Relaxed structures from a DFT study of the gas-phase reaction Hf(N(CH3)2)3Cp + C6H5OH → Hf(OC6H5)(N(CH3)2)3 + CpH; second reactant: a molecular model of a phenolic hydroxyl, surface modeled: an oxidised carbon mask, or a resist

They can include metastable forms and fragments. Learned potentials proposed many of the starting structures.

A free molecule (12 C, 23 H, 1 Hf, 3 N and 1 O atoms, singlet), relaxed in ωB97X-D3(BJ):
40
pbc="F F F"
Hf 0.74 -0.341 0.241
C -1.188 -1.026 2.309
H -1.475 -0.35 3.138
H -1.584 -2.034 2.539
H -1.725 -0.667 1.408
N 0.246 -1.041 2.081
C 1.012 -1.475 3.227
H 0.837 -0.828 4.11
H 0.756 -2.511 3.523
H 2.089 -1.448 2.996
C -0.587 -2.968 -1.031
H -0.74 -3.24 0.024
H -0.017 -3.787 -1.512
H -1.58 -2.928 -1.522
N 0.108 -1.705 -1.124
C 0.344 -1.267 -2.489
H -0.598 -1.142 -3.059
H 0.989 -1.972 -3.049
H 0.855 -0.284 -2.501
C 3.775 -0.776 -0.682
H 4.564 -1.224 -0.047
H 3.329 -1.585 -1.281
H 4.275 -0.073 -1.379
N 2.759 -0.12 0.109
C 3.266 0.973 0.918
H 2.444 1.45 1.488
H 3.733 1.769 0.305
H 4.014 0.632 1.659
O -0.175 1.4 -0.096
C -1.35 1.938 -0.478
C -1.59 3.307 -0.287
H -0.808 3.917 0.172
C -2.806 3.865 -0.679
H -2.98 4.934 -0.525
C -3.798 3.075 -1.266
H -4.75 3.519 -1.572
C -3.56 1.713 -1.458
H -4.326 1.082 -1.917
C -2.347 1.143 -1.068
H -2.151 0.077 -1.223

The reactants' complex (17 C, 29 H, 1 Hf, 3 N and 1 O atoms, singlet), relaxed in ωB97X-D3(BJ):
51
pbc="F F F"
Hf 0.698 0.197 0.903
C 3.612 1.234 1.556
H 4.577 0.739 1.326
H 3.37 1.896 0.712
H 3.778 1.871 2.449
N 2.556 0.268 1.763
C 2.837 -0.643 2.853
H 2.017 -1.373 2.972
H 2.959 -0.118 3.822
H 3.763 -1.224 2.673
C 1.738 0.66 -1.959
H 1.615 -0.432 -1.922
H 1.344 1.005 -2.935
H 2.823 0.88 -1.943
N 1.04 1.295 -0.846
C 1.185 2.744 -0.9
H 0.745 3.167 -1.823
H 0.683 3.221 -0.045
H 2.249 3.049 -0.876
C -0.507 -2.75 0.382
H -0.341 -3.537 1.145
H -0.597 -3.264 -0.595
H -1.473 -2.272 0.586
N 0.572 -1.784 0.369
C 1.822 -2.427 -0.016
H 1.764 -2.848 -1.039
H 2.078 -3.26 0.668
H 2.658 -1.711 0.008
C -1.359 1.654 1.251
H -1.653 2.334 0.452
C -0.456 1.929 2.308
H 0.071 2.869 2.479
C -0.349 0.763 3.112
H 0.276 0.653 3.999
C -1.178 -0.234 2.543
H -1.306 -1.25 2.919
C -1.8 0.315 1.39
H -2.491 -0.194 0.718
O -1.496 1.687 -2.03
H -0.65 1.392 -1.612
C -2.331 0.631 -2.212
C -1.9 -0.697 -2.091
H -0.857 -0.91 -1.843
C -2.809 -1.74 -2.283
H -2.464 -2.774 -2.187
C -4.143 -1.478 -2.6
H -4.848 -2.3 -2.751
C -4.563 -0.15 -2.725
H -5.605 0.071 -2.973
C -3.669 0.9 -2.532
H -3.986 1.942 -2.622
